Relaxed surfaces of Fe2O3 (R-3c)

Miller indices refer to the conventional cell with roughly a = 5.0 Å, c = 13.7 Å. A slab's termination, or an adsorbate's site, needn't be the most stable one. Unless it was free, the lattice is the bulk crystal's, which may come from another functional.

A (01-12) slab (12 Fe and 18 O atoms), relaxed in r2SCAN:
30
Lattice="5.0081 0 0 0 5.4219 0 0 0 23.7343" pbc="T T F"
O 1.706 0.801 7.116
O 0.797 3.513 7.115
Fe 0.197 1.768 7.539
Fe 2.306 4.479 7.54
O 4.043 0.258 8.112
O 3.468 2.969 8.112
Fe 2.602 1.467 8.925
Fe 4.91 4.177 8.925
O 0.806 2.144 9.373
O 1.697 4.855 9.373
O 3.293 1.309 10.719
O 4.219 4.02 10.719
Fe 0.01 2.081 11.098
Fe 2.494 4.792 11.099
O 0.977 0.597 11.867
O 1.527 3.308 11.867
Fe 2.494 1.824 12.636
Fe 0.01 4.535 12.636
O 4.219 2.596 13.015
O 3.293 5.307 13.015
O 1.698 1.761 14.362
O 0.807 4.472 14.361
Fe 4.911 2.438 14.81
Fe 2.602 5.15 14.81
O 4.044 0.936 15.622
O 3.469 3.647 15.622
Fe 2.307 2.136 16.196
Fe 0.198 4.847 16.194
O 1.707 0.392 16.619
O 0.798 3.104 16.619

A (21-34) slab (28 Fe and 42 O atoms), relaxed in r2SCAN:
70
Lattice="5.4219 0 0 -0.7959 12.4165 0 0 0 25.409" pbc="T T F"
O 3.631 12.036 7.166
O 3.864 8.908 7.341
O 2.486 6.222 8.076
Fe 3.581 10.48 8.138
Fe 3.908 7.355 8.194
Fe 4.582 1.034 8.306
O -0.373 5.832 8.285
O 1.879 3.812 8.569
Fe 3.611 4.522 8.552
O 4.557 2.899 8.81
O 0.934 0.888 8.981
Fe 1.17 5.621 9.276
O -0.442 10.465 9.502
O 3.548 0.194 9.59
O 2.176 10.025 9.65
Fe 0.961 11.816 9.706
Fe 1.03 2.693 9.752
O 4.186 7.972 10.036
Fe 0.659 8.853 10.074
O 3.33 5.099 10.446
O 1.428 7.198 10.455
O 0.496 4.371 10.828
Fe 3.596 9.771 11.007
O 2.496 2.327 11.076
Fe 3.998 3.507 11.232
Fe 3.303 6.781 11.294
Fe 3.735 0.633 11.399
O 5.2 1.888 11.386
O 0.999 12.174 11.569
O 0.158 9.338 11.884
O 3.712 11.395 12.039
O 2.802 8.592 12.329
Fe 1.285 1.565 12.517
O 4.827 6.494 12.557
Fe 0.637 4.853 12.654
Fe 0.88 7.712 12.755
O 2.112 6.071 12.852
Fe 0.232 10.999 12.892
O 4.137 3.972 13.08
O 3.227 1.17 13.37
O 1.359 3.227 13.525
O 0.518 0.39 13.84
O 1.739 10.677 14.023
Fe 3.204 11.931 14.01
Fe 3.636 5.784 14.115
Fe 2.941 9.058 14.177
O 4.443 10.238 14.333
Fe 3.343 2.794 14.402
O 1.021 8.194 14.581
O 0.089 5.367 14.954
O 3.609 7.466 14.963
Fe 0.858 3.712 15.335
O 2.753 4.593 15.373
Fe 0.557 0.749 15.703
Fe 0.487 9.871 15.657
O 4.763 2.54 15.759
O 3.391 12.371 15.819
O 1.96 2.1 15.907
Fe 0.347 6.944 16.133
O 0.583 11.676 16.428
O 2.382 9.666 16.599
O -0.362 8.753 16.84
Fe 3.328 8.043 16.857
O 1.89 6.733 17.124
Fe 2.357 11.531 17.103
Fe 3.031 5.21 17.215
Fe 3.358 2.085 17.272
O 4.453 6.342 17.333
O 3.075 3.657 18.068
O 3.308 0.529 18.243

A (0 1 -1 11) slab (36 Fe and 54 O atoms), relaxed in r2SCAN:
90
Lattice="5.0081 0 0 2.5041 16.5511 0 0 0 26.0205" pbc="T T F"
O 2.244 6.161 7.073
O 2.689 12.127 7.704
O 1.569 3.122 7.833
Fe 2.502 1.61 8.211
O 4.306 1.657 8.27
Fe 2.31 4.81 8.276
Fe 2.451 7.583 8.25
O 3.394 9.15 8.51
O 1.722 0.066 8.695
Fe 2.53 13.59 8.819
O 5.763 7.841 8.969
Fe 2.647 10.825 8.974
O 6.632 15.187 9.027
Fe 5.086 3.174 9.26
O 3.254 6.229 9.426
Fe 5.001 0.224 9.455
O 4.204 13.897 9.541
O 0.883 4.942 9.603
O 3.324 3.609 9.944
Fe 4.919 9.33 9.898
O 6.733 12.346 10.072
Fe 5.008 6.531 10.152
O 4.11 11.069 10.247
Fe 5.028 15.535 10.268
O 0.887 2.047 10.51
O 1.665 9.81 10.644
O 3.501 0.721 10.787
Fe 4.978 12.702 10.777
Fe 2.534 5.325 11.112
O 4.176 8.198 11.208
O 3.313 15.991 11.209
Fe 2.627 2.358 11.299
O 1.516 6.918 11.545
O 5.783 14.393 11.71
Fe 2.422 11.5 11.772
O 4.251 5.626 11.89
Fe 2.414 8.582 11.92
Fe 5.11 1.087 12.222
O 3.456 13.077 12.159
O 1.78 4.038 12.288
Fe 2.505 14.723 12.459
O 5.729 11.807 12.567
O 4.107 2.729 12.657
Fe 4.944 7.326 12.944
O 3.208 10.206 12.962
O 1.8 1.469 13.058
Fe 5.072 4.349 13.077
O 5.909 8.946 13.364
O 6.792 16.419 13.454
Fe 5.007 13.503 13.562
O 3.229 7.638 13.732
Fe 4.906 10.588 13.799
O 4.056 15.149 13.861
Fe 2.594 3.093 14.1
O 5.766 6.049 14.13
Fe 2.586 0.175 14.248
O 6.737 13.833 14.311
O 3.492 4.757 14.476
Fe 2.381 9.317 14.722
O 0.832 3.477 14.813
O 4.199 12.235 14.811
Fe 2.474 6.35 14.909
O 6.515 10.954 15.234
Fe 2.534 15.524 15.243
O 3.343 1.865 15.376
O 4.121 9.628 15.511
O 0.898 0.606 15.774
Fe 2.484 12.691 15.752
Fe 5.008 5.144 15.868
O 5.788 15.88 15.949
Fe 5.097 2.345 16.122
O 1.684 8.066 16.076
O 4.125 6.733 16.418
O 3.308 14.329 16.48
O 1.755 5.446 16.594
Fe 5.015 11.451 16.566
Fe 4.93 8.501 16.76
Fe 2.361 0.85 17.047
O 5.888 13.039 16.994
O 4.253 3.834 17.052
Fe 4.982 14.636 17.201
O 3.286 11.609 17.326
O 1.614 2.525 17.511
Fe 2.698 6.865 17.744
Fe 2.557 4.092 17.77
O 5.71 10.018 17.751
Fe 2.506 10.065 17.81
O 3.439 8.553 18.187
O 4.823 16.099 18.317
O 2.765 5.514 18.947

A (1 0 -1 10) slab (32 Fe and 48 O atoms), relaxed in r2SCAN:
80
Lattice="5.0081 0 0 0 15.1673 0 0 0 25.9438" pbc="T T F"
O 1.377 2.793 7.158
O 4.129 4.147 7.438
Fe 4.934 5.74 7.533
O 1.68 5.714 7.916
Fe 2.411 3.921 8.153
O 4.081 7.115 8.328
Fe 0.044 2.511 8.394
O 1.678 8.431 8.728
O 0.633 0.698 8.873
O 3.264 2.344 9.217
O 4.267 10.042 9.286
Fe 2.477 9.896 9.417
Fe 2.463 6.708 9.472
Fe 4.977 8.29 9.529
O 0.931 3.677 9.698
O 1.613 11.461 9.73
Fe 2.316 0.868 9.823
O 3.27 5.016 10.048
Fe 0.025 14.419 9.979
O 4.226 12.796 10.107
O 0.78 6.62 10.523
O 1.778 14.264 10.648
Fe 4.999 4.912 10.881
O 3.447 7.959 10.904
Fe 0.041 11.046 10.897
Fe 2.51 3.425 11.027
Fe 2.566 12.53 10.965
O 3.988 0.366 11.084
O 0.87 9.267 11.322
O 1.692 1.647 11.466
O 3.306 10.792 11.843
O 4.218 3.21 11.906
Fe 4.974 1.49 12.302
O 1.536 4.487 12.276
Fe 0.005 7.543 12.291
Fe 2.552 9.049 12.267
O 0.941 12.089 12.335
Fe 2.499 15.047 12.505
O 4.253 5.782 12.671
O 3.278 13.331 12.79
O 1.731 7.366 13.153
O 0.755 14.916 13.273
Fe 2.509 5.65 13.439
Fe 0.034 4.04 13.642
O 4.067 8.608 13.608
O 3.472 1.042 13.668
Fe 2.456 11.648 13.677
Fe 5.003 13.155 13.653
O 0.79 2.32 14.038
O 1.702 9.905 14.1
O 3.316 3.883 14.478
O 4.138 11.431 14.622
Fe 2.498 2.105 14.917
O 1.02 5.164 14.86
Fe 2.442 8.167 14.979
Fe 4.967 9.651 15.046
O 1.561 12.738 15.04
Fe 0.009 0.618 15.063
O 3.23 6.434 15.296
O 4.228 14.077 15.421
O 0.782 7.901 15.837
O 1.738 0.514 15.895
Fe 4.983 6.278 15.965
Fe 2.692 4.662 16.121
O 4.077 1.853 16.246
O 3.395 9.237 16.214
Fe 0.031 12.407 16.415
Fe 2.531 10.801 16.527
Fe 2.546 13.989 16.472
O 1.744 3.186 16.727
O 0.741 10.655 16.658
O 4.375 4.832 17.071
O 3.33 12.266 17.215
Fe 4.964 3.019 17.55
O 0.927 13.582 17.616
Fe 2.597 1.609 17.79
O 3.328 14.983 18.027
Fe 0.074 14.958 18.41
O 0.879 1.383 18.506
O 3.632 2.737 18.786

A (11-20) slab (20 Fe and 30 O atoms), relaxed in r2SCAN:
50
Lattice="5.4219 0 0 0.7959 7.3379 0 0 0 26.0843" pbc="T T F"
O 3.317 5.499 7.176
O 0.88 0.745 7.362
O 4.956 2.918 7.362
Fe 4.671 4.678 8.024
Fe 1.962 6.322 8.022
Fe 4.511 1.161 8.106
Fe 1.323 2.501 8.107
O 1.298 4.382 8.689
O 5.332 6.62 8.687
O 2.918 1.832 8.934
O 0.205 1.832 9.686
O 4.002 4.369 9.801
O 2.625 6.634 9.8
Fe 2.052 4.72 10.466
Fe 4.573 6.285 10.462
Fe 1.72 1.037 10.597
Fe 4.108 2.628 10.594
O 3.632 0.708 11.302
O 2.195 2.959 11.301
O 0.599 5.503 11.468
O 3.309 5.502 12.081
O 0.913 0.706 12.3
O 4.91 2.962 12.299
Fe 4.781 4.738 13.021
Fe 1.834 6.268 13.019
Fe 4.383 1.07 13.066
Fe 1.437 2.599 13.063
O 1.308 4.376 13.785
O 5.305 6.632 13.784
O 2.909 1.836 14.003
O 5.618 1.835 14.617
O 4.023 4.379 14.783
O 2.586 6.63 14.783
Fe 2.109 4.71 15.49
Fe 4.497 6.301 15.488
Fe 1.644 1.053 15.622
Fe 4.166 2.618 15.618
O 3.593 0.704 16.284
O 2.216 2.969 16.284
O 6.012 5.506 16.398
O 3.3 5.506 17.151
O 0.886 0.718 17.397
O 4.92 2.956 17.395
Fe 4.894 4.836 17.977
Fe 1.706 6.177 17.978
Fe 4.256 1.016 18.062
Fe 1.547 2.66 18.06
O 1.261 4.42 18.722
O 5.338 6.593 18.722
O 2.901 1.839 18.908

A (10-14) slab (16 Fe and 24 O atoms), relaxed in r2SCAN:
40
Lattice="5.0081 0 0 0 7.3809 0 0 0 24.9205" pbc="T T F"
O 3.579 2.068 7.138
O 0.813 3.403 7.848
O 4.27 6.716 7.886
Fe 4.836 1.192 8.139
Fe 4.93 4.896 8.323
Fe 2.425 2.696 8.419
O 1.654 0.769 8.738
Fe 2.605 6.52 8.802
O 3.193 4.502 8.921
O 4.012 1.803 9.781
O 0.979 5.575 9.768
O 1.702 2.851 10.576
O 3.283 6.629 10.619
Fe 2.495 1.031 10.939
Fe 2.484 4.557 10.853
Fe 4.977 2.449 11.308
Fe 0.007 6.15 11.335
O 0.771 0.514 11.636
O 4.227 4.198 11.599
O 1.543 5.218 12.425
O 3.465 1.578 12.496
O 0.781 2.598 13.322
O 4.237 6.283 13.285
Fe 5.001 0.646 13.586
Fe 0.031 4.348 13.612
Fe 2.513 5.765 13.982
Fe 2.525 2.239 14.067
O 1.725 0.168 14.301
O 3.306 3.945 14.344
O 0.996 4.993 15.139
O 4.029 1.221 15.152
O 1.815 2.294 15.999
Fe 2.403 0.277 16.118
O 3.354 6.027 16.183
Fe 2.583 4.1 16.502
Fe 0.078 1.9 16.598
Fe 0.172 5.604 16.782
O 0.738 0.08 17.034
O 4.195 3.393 17.072
O 1.429 4.728 17.782

A (21-37) slab (36 Fe and 54 O atoms), relaxed in r2SCAN:
90
Lattice="8.9196 0 0 0.9222 8.8718 0 0 0 25.4456" pbc="T T F"
O 8.64 5.099 7.171
O 6.527 6.737 7.211
O 7.04 3.084 7.549
O 5.078 4.634 7.489
Fe 4.608 6.456 7.482
Fe 6.967 4.949 7.561
Fe 5.079 2.681 7.903
O 5.471 0.857 7.96
O 3.235 2.886 8.303
Fe 7.279 8.132 8.261
O 3.793 7.787 8.388
O 0.837 0.842 8.472
Fe 8.299 2.1 8.538
O 2.287 5.677 8.733
Fe 9.392 5.292 8.897
O 8.955 7.372 8.887
Fe 1.921 7.87 8.922
O 0.493 3.368 9.36
Fe 2.096 1.973 9.475
Fe 3.494 4.481 9.505
O 7.289 5.249 9.495
O 7.31 1.173 9.784
O 5.289 3.073 9.843
O 6.429 7.958 10.003
Fe 4.508 7.61 10.194
Fe 5.32 1.171 10.251
O 3.404 0.828 10.363
O 4.62 5.697 10.538
O 2.509 7.756 10.749
Fe 6.242 4.369 10.833
Fe 7.823 6.818 10.818
O 2.593 3.559 10.913
O 9.433 5.571 10.997
O 0.882 1.584 11.293
Fe 0.558 3.662 11.423
Fe 7.952 1.148 11.545
O 7.605 3.246 11.676
O 8.832 8.103 11.85
Fe 2.209 0.453 12.052
O 5.856 1.201 12.074
Fe 1.555 6.773 12.113
O 6.785 5.932 12.165
O 4.704 7.906 12.293
O 5.068 3.943 12.566
Fe 3.195 3.529 12.743
Fe 4.757 6.025 12.703
O 2.884 5.611 12.88
O 3.248 1.649 13.153
Fe 6.397 2.781 13.333
O 1.167 3.623 13.281
Fe 4.821 0.23 13.394
O 2.096 8.353 13.371
O 8.04 1.451 13.595
O 9.267 6.309 13.77
Fe 8.92 8.406 13.9
Fe 7.394 5.893 14.022
O 7.071 7.971 14.152
O 7.439 3.983 14.448
O 5.359 5.996 14.533
Fe 9.048 2.736 14.627
Fe 1.71 5.185 14.612
O 5.443 1.799 14.696
O 3.332 3.858 14.908
O 4.548 8.727 15.082
Fe 2.632 8.384 15.194
Fe 3.444 1.944 15.251
O 1.523 1.597 15.442
O 2.663 6.482 15.603
O 9.561 8.381 15.662
Fe 4.458 5.073 15.94
O 0.663 4.306 15.95
Fe 5.856 7.582 15.971
O 7.459 6.187 16.085
Fe 6.031 1.685 16.524
Fe 7.48 4.263 16.549
O 7.917 2.183 16.559
O 5.665 3.878 16.713
Fe 8.572 7.455 16.908
O 7.115 8.713 16.973
O 4.159 1.768 17.058
O 4.717 6.669 17.143
Fe 0.673 1.422 17.184
Fe 2.873 6.873 17.543
O 2.481 8.697 17.485
Fe 0.985 4.606 17.885
O 0.912 6.47 17.897
Fe 3.344 3.099 17.963
O 2.874 4.921 17.957
O 1.425 2.817 18.235
O 8.231 4.456 18.275
